Relaxed structures: P-6m2 ZrTe(10-11) on P6/mmm MgB2(10-11)

7 cells of ZrTe(10-11) on 10 of MgB2(10-11), with [4-51-3] along [5-4-1-6]; the film is strained by +0.4% and −0.3% in the plane and +0.1% along its normal. The learned potential PET-MAD placed the film on the substrate, for up to three pairs of terminations. DFT then relaxed up to 6 Å on each side of the interface, with the rest of the substrate held and the rest of the film rigid, and the same atoms of each slab alone.

The interface (120 B, 60 Mg, 35 Te and 35 Zr atoms), relaxed in r2SCAN+rVV10:
250
Lattice="-6.135 -8.7744 0 9.2025 -8.7744 0 0 0 38.4" pbc="T T F"
B 3.069 -14.741 7.372
B -1.533 -10.354 7.372
B 1.535 -10.354 7.372
B 4.603 -10.354 7.372
B 7.67 -10.354 7.372
B -3.066 -5.967 7.372
B 0.001 -5.967 7.372
B 3.069 -5.967 7.372
B 6.136 -5.967 7.372
B 1.535 -1.579 7.372
Mg -0.004 -12.342 7.501
Mg 3.063 -12.342 7.501
Mg 6.131 -12.342 7.501
Mg -4.605 -7.955 7.501
Mg -1.538 -7.955 7.501
Mg 1.53 -7.955 7.501
Mg 4.597 -7.955 7.501
Mg 7.665 -7.955 7.501
Mg -0.004 -3.567 7.501
Mg 3.063 -3.567 7.501
B 1.534 -14.292 7.712
B 4.602 -14.292 7.712
B -3.067 -9.904 7.712
B 0 -9.904 7.712
B 3.068 -9.904 7.712
B 6.135 -9.904 7.712
B -1.533 -5.517 7.712
B 1.534 -5.517 7.712
B 4.602 -5.517 7.712
B 0 -1.13 7.712
B 1.534 -13.213 9.285
B 4.602 -13.213 9.285
B -3.067 -8.826 9.285
B 0 -8.826 9.285
B 3.068 -8.826 9.285
B 6.135 -8.826 9.285
B -1.533 -4.439 9.285
B 1.534 -4.439 9.285
B 4.602 -4.439 9.285
B 0 -0.052 9.285
Mg 3.066 -15.189 9.725
Mg -1.535 -10.802 9.725
Mg 1.532 -10.802 9.725
Mg 4.6 -10.802 9.725
Mg 7.667 -10.802 9.725
Mg -3.069 -6.415 9.725
Mg -0.002 -6.415 9.725
Mg 3.066 -6.415 9.725
Mg 6.133 -6.415 9.725
Mg 1.532 -2.028 9.725
B 0 -12.743 9.967
B 3.067 -12.743 9.967
B 6.135 -12.743 9.967
B -4.601 -8.356 9.967
B -1.534 -8.356 9.967
B 1.534 -8.356 9.967
B 4.601 -8.356 9.967
B 7.669 -8.356 9.967
B 0 -3.969 9.967
B 3.067 -3.969 9.967
B 1.534 -16.067 11.396
B -3.067 -11.68 11.396
B 0 -11.68 11.396
B 3.068 -11.68 11.396
B 6.135 -11.68 11.396
B -4.601 -7.293 11.396
B -1.533 -7.293 11.396
B 1.534 -7.293 11.396
B 4.602 -7.293 11.396
B 0 -2.906 11.396
Mg 1.532 -13.596 11.763
Mg 4.599 -13.596 11.763
Mg -3.07 -9.208 11.763
Mg -0.002 -9.208 11.763
Mg 3.066 -9.208 11.763
Mg 6.133 -9.208 11.763
Mg -1.536 -4.821 11.763
Mg 1.532 -4.821 11.763
Mg 4.599 -4.821 11.763
Mg -0.002 -0.434 11.763
B 3.068 -15.526 12.09
B -1.534 -11.139 12.09
B 1.534 -11.139 12.09
B 4.601 -11.139 12.09
B -3.067 -6.751 12.09
B 0 -6.751 12.09
B 3.068 -6.751 12.09
B 6.135 -6.751 12.09
B -1.534 -2.364 12.09
B 1.534 -2.364 12.09
B 0 -14.453 13.5
B 3.067 -14.453 13.5
B -4.601 -10.066 13.5
B -1.534 -10.066 13.5
B 1.534 -10.066 13.5
B 4.601 -10.066 13.5
B 7.669 -10.066 13.5
B -3.067 -5.679 13.5
B 0 -5.679 13.5
B 3.068 -5.679 13.5
Mg 6.132 -11.99 13.846
Mg -0.01 -11.999 13.871
Mg 3.059 -11.995 13.858
Mg -4.6 -7.608 13.859
Mg -1.533 -7.604 13.865
Mg 1.537 -7.61 13.867
Mg 4.6 -7.61 13.87
Mg 7.671 -7.607 13.864
Mg 0.002 -3.213 13.855
Mg 3.072 -3.219 13.872
B 1.535 -13.922 14.229
B 4.597 -13.923 14.22
B -3.053 -9.531 14.239
B -0.013 -9.534 14.242
B 3.067 -9.535 14.229
B 6.137 -9.527 14.226
B 4.591 -5.155 14.231
B -1.524 -5.148 14.223
B 1.531 -5.145 14.236
B 0.003 -0.755 14.232
B 1.519 -12.865 15.645
B 4.591 -12.862 15.621
B -1.533 -4.069 15.626
B 3.072 -17.229 15.65
B -1.547 -12.867 15.654
B -3.054 -8.47 15.675
B -0.001 -8.478 15.688
B 3.075 -8.48 15.658
B 6.139 -8.477 15.66
B 1.54 -4.073 15.674
Mg 3.072 -14.788 15.941
Mg 4.603 -10.409 15.933
Mg 7.658 -10.392 15.939
Mg -3.068 -6.01 15.939
Mg 6.143 -6.016 15.94
Mg 1.532 -1.613 15.942
Mg -1.54 -10.446 16.037
Mg 1.524 -10.428 15.955
Mg 0.015 -6.026 15.972
Mg 3.055 -6.035 15.985
B 3.063 -12.375 16.309
B 6.11 -12.345 16.295
B -1.531 -7.995 16.349
B 0.006 -3.581 16.321
B -0.011 -12.351 16.369
B -4.586 -7.953 16.355
B 1.541 -7.959 16.368
B 4.617 -7.983 16.365
B 7.66 -7.97 16.352
B 3.042 -3.586 16.368
B 6.094 -11.259 17.735
B 3.045 -11.327 17.809
B 1.544 -6.853 17.822
B -4.563 -6.818 17.821
B 1.55 -15.674 17.861
B -0.018 -11.33 17.871
B 4.61 -6.968 17.898
Mg -1.548 -4.3 17.948
B -0.036 -2.426 17.882
Mg 3.078 -17.498 18.044
B -3.093 -11.292 17.959
Mg 3.026 -8.874 18.017
B -1.507 -6.865 18.022
Mg 4.61 -4.536 17.972
Mg 1.538 -13.239 18.148
Mg 4.602 -13.23 18.134
Mg 0.057 -8.86 18.108
Mg -3.089 -8.848 18.091
Mg 6.148 -8.893 18.198
Mg 1.566 -4.478 18.25
B 3.092 -15.076 18.306
B 4.576 -10.901 18.313
B 1.48 -2.085 18.325
B 1.54 -10.898 18.406
B 7.597 -10.773 18.354
B 6.15 -6.556 18.376
B -3.032 -6.416 18.38
B 3.082 -6.425 18.447
B 0.036 -6.364 18.455
B -1.543 -10.748 18.593
Zr 3.23 -10.928 20.279
Zr -1.28 -5.683 20.431
Zr -0.65 -1.618 20.435
Zr 2.766 -15.375 20.52
Zr -2.112 -12.198 20.543
Zr 3.748 -7.517 20.5
Zr -1.546 -8.983 20.761
Te -4.382 -8.699 20.883
Te 6.085 -5.828 20.892
Te 5.16 -13.593 20.984
Te 5.778 -9.738 21.025
Te 0.492 -10.989 21.131
Te 0.939 -7.404 21.066
Te 1.19 -3.74 21.076
Zr -3.517 -6.835 23.045
Zr 0.911 -12.994 23.131
Zr 6.167 -11.775 23.061
Zr -3.928 -10.574 23.055
Zr 6.616 -7.945 23.075
Zr 1.347 -9.26 23.184
Zr 1.746 -5.591 23.162
Te 2.867 -15.159 23.504
Te -1.96 -12.676 23.509
Te 3.33 -11.398 23.466
Te 3.773 -7.648 23.498
Te -1.129 -5.193 23.477
Te -0.653 -1.386 23.486
Te -1.543 -8.925 23.602
Zr 3.813 -13.389 25.608
Zr -1.007 -10.882 25.608
Zr 4.251 -9.628 25.608
Zr -5.828 -8.375 25.608
Zr -0.569 -7.121 25.608
Zr 4.689 -5.868 25.608
Zr -0.131 -3.361 25.608
Te 0.943 -13.032 26.025
Te 6.201 -11.778 26.025
Te -3.878 -10.525 26.025
Te 1.381 -9.271 26.025
Te 6.64 -8.018 26.025
Te -3.439 -6.764 26.025
Te 1.819 -5.511 26.025
Zr 1.449 -15.002 28.184
Zr 1.887 -11.241 28.184
Zr 7.146 -9.988 28.184
Zr -2.933 -8.734 28.184
Zr 2.325 -7.481 28.184
Zr -2.495 -4.974 28.184
Zr 2.763 -3.72 28.184
Te 3.854 -13.388 28.501
Te -0.967 -10.881 28.501
Te 4.292 -9.627 28.501
Te -5.787 -8.374 28.501
Te -0.529 -7.12 28.501
Te 4.73 -5.867 28.501
Te -0.09 -3.36 28.501
Zr -0.22 -12.878 30.423
Zr 5.038 -11.625 30.423
Zr 0.218 -9.118 30.423
Zr 5.476 -7.864 30.423
Zr -4.603 -6.611 30.423
Zr 0.656 -5.357 30.423
Zr 1.094 -1.597 30.423
Te 1.613 -15.007 31.169
Te 2.051 -11.247 31.169
Te 7.31 -9.993 31.169
Te -2.769 -8.74 31.169
Te 2.49 -7.486 31.169
Te -2.331 -4.98 31.169
Te 2.928 -3.726 31.169

The strained slab of P-6m2 ZrTe(10-11) alone (35 Te and 35 Zr atoms), relaxed in r2SCAN+rVV10:
70
Lattice="-6.135 -8.7744 0 9.2025 -8.7744 0 0 0 24" pbc="T T F"
Te 4.738 -13.422 6.76
Te -0.083 -10.915 6.76
Te 5.176 -9.662 6.76
Te -4.903 -8.408 6.76
Te 0.355 -7.155 6.761
Te 5.614 -5.901 6.76
Te 0.794 -3.394 6.76
Zr 2.313 -15.039 6.97
Zr 2.752 -11.279 6.97
Zr 8.01 -10.026 6.97
Zr -2.069 -8.773 6.97
Zr 3.19 -7.519 6.97
Zr -1.631 -5.011 6.97
Zr 3.628 -3.757 6.97
Zr 0.717 -12.924 9.013
Zr 5.976 -11.671 9.013
Zr -4.103 -10.417 9.013
Zr 1.155 -9.164 9.013
Zr 6.414 -7.91 9.013
Zr -3.665 -6.657 9.014
Zr 1.593 -5.403 9.014
Te 2.693 -15.072 9.687
Te -2.128 -12.565 9.687
Te 3.131 -11.312 9.687
Te -1.69 -8.805 9.687
Te 3.569 -7.551 9.687
Te -1.251 -5.044 9.687
Te -0.813 -1.284 9.687
Zr 3.242 -17.046 11.695
Zr 3.681 -13.285 11.695
Zr -1.14 -10.778 11.695
Zr 4.119 -9.525 11.695
Zr -0.702 -7.018 11.695
Zr 4.557 -5.764 11.695
Zr -0.263 -3.257 11.695
Te 0.81 -12.928 12.113
Te 6.069 -11.675 12.113
Te -4.01 -10.421 12.113
Te 1.249 -9.168 12.113
Te 6.507 -7.914 12.113
Te -3.572 -6.661 12.113
Te 1.687 -5.407 12.113
Zr 1.316 -14.898 14.271
Zr 1.755 -11.138 14.271
Zr 7.013 -9.884 14.271
Zr -3.066 -8.631 14.271
Zr 2.193 -7.377 14.271
Zr -2.628 -4.87 14.271
Zr 2.631 -3.617 14.271
Te 3.283 -17.044 14.588
Te 3.721 -13.284 14.588
Te -1.099 -10.777 14.588
Te 4.159 -9.524 14.588
Te -0.661 -7.017 14.588
Te 4.598 -5.763 14.588
Te -0.223 -3.256 14.588
Zr 4.468 -15.282 16.511
Zr -0.353 -12.775 16.511
Zr 4.906 -11.521 16.511
Zr 0.085 -9.014 16.511
Zr 5.344 -7.761 16.511
Zr 0.524 -5.254 16.511
Zr 0.962 -1.493 16.511
Te 1.481 -14.904 17.256
Te 1.919 -11.143 17.256
Te 7.178 -9.89 17.256
Te -2.901 -8.636 17.256
Te 2.357 -7.383 17.256
Te -2.463 -4.876 17.256
Te 2.795 -3.622 17.256
